Relaxed surfaces of ZnCNi3 (Pm-3m)

Miller indices refer to the conventional cell with roughly a = 3.7 Å. A slab's termination, or an adsorbate's site, needn't be the most stable one. Unless it was free, the lattice is the bulk crystal's, which may come from another functional.

A (100) slab (2 C, 6 Ni and 2 Zn atoms), relaxed in RPBE with the first 5 atoms held:
10
Lattice="3.8039 0 0 0 3.8039 0 0 0 19.6859" pbc="T T F"
Zn 0 0 5.753
Ni 1.902 1.902 5.817
Ni 1.902 0 7.642
Ni 0 1.902 7.642
C 1.902 1.902 7.642
Zn 0 0 9.528
Ni 1.902 1.902 9.538
Ni 1.902 0 11.303
Ni 0 1.902 11.303
C 1.902 1.902 11.533

A (100) slab (2 C, 6 Ni and 2 Zn atoms), relaxed in RPBE with the first 5 atoms held:
10
Lattice="3.8039 0 0 0 3.8039 0 0 0 19.6859" pbc="T T F"
C 1.902 1.902 5.648
Ni 1.902 0 5.875
Ni 0 1.902 5.875
Zn 0 0 7.642
Ni 1.902 1.902 7.642
Ni 1.902 0 9.48
Ni 0 1.902 9.48
C 1.902 1.902 9.569
Zn 0 0 11.407
Ni 1.902 1.902 11.376

A (100) slab with H added as an adsorbate (4 C, 1 H, 12 Ni and 4 Zn atoms), relaxed in RPBE with the first 10 atoms held:
21
Lattice="3.8039 3.8039 0 -3.8039 3.8039 0 0 0 19.6859" pbc="T T F"
Zn 0 0 5.753
Ni -1.902 1.902 5.817
Ni 1.902 1.902 5.817
Zn 0 3.804 5.753
C -1.902 1.902 7.642
Ni 0 1.902 7.642
C 1.902 1.902 7.642
Ni -1.902 3.804 7.642
Ni 1.902 3.804 7.642
Ni 0 5.706 7.642
Zn 0 0 9.516
Ni -1.902 1.902 9.513
Ni 1.902 1.902 9.526
Zn 0 3.804 9.516
Ni 0.003 1.902 11.262
Ni -1.902 3.807 11.262
Ni 1.902 3.801 11.262
Ni -0.003 5.706 11.262
C -1.902 1.902 11.476
C 1.902 1.902 11.87
H 1.902 1.902 12.98

A (100) slab with H added as an adsorbate (4 C, 1 H, 12 Ni and 4 Zn atoms), relaxed in RPBE with the first 10 atoms held:
21
Lattice="3.8039 3.8039 0 -3.8039 3.8039 0 0 0 19.6859" pbc="T T F"
C -1.902 1.902 5.648
C 1.902 1.902 5.648
Ni 0 1.902 5.875
Ni -1.902 3.804 5.875
Ni 1.902 3.804 5.875
Ni 0 5.706 5.875
Zn 0 0 7.642
Ni -1.902 1.902 7.642
Ni 1.902 1.902 7.642
Zn 0 3.804 7.642
Ni 0 5.706 9.238
Ni -1.896 3.803 9.544
Ni 1.896 3.803 9.544
Ni 0 1.887 9.551
C -1.867 5.706 9.609
C 1.867 5.706 9.609
Ni -1.358 5.699 11.386
Ni 1.358 5.699 11.386
Zn 0 0.258 11.469
Zn 0 3.542 11.46
H 0 6.002 12.415
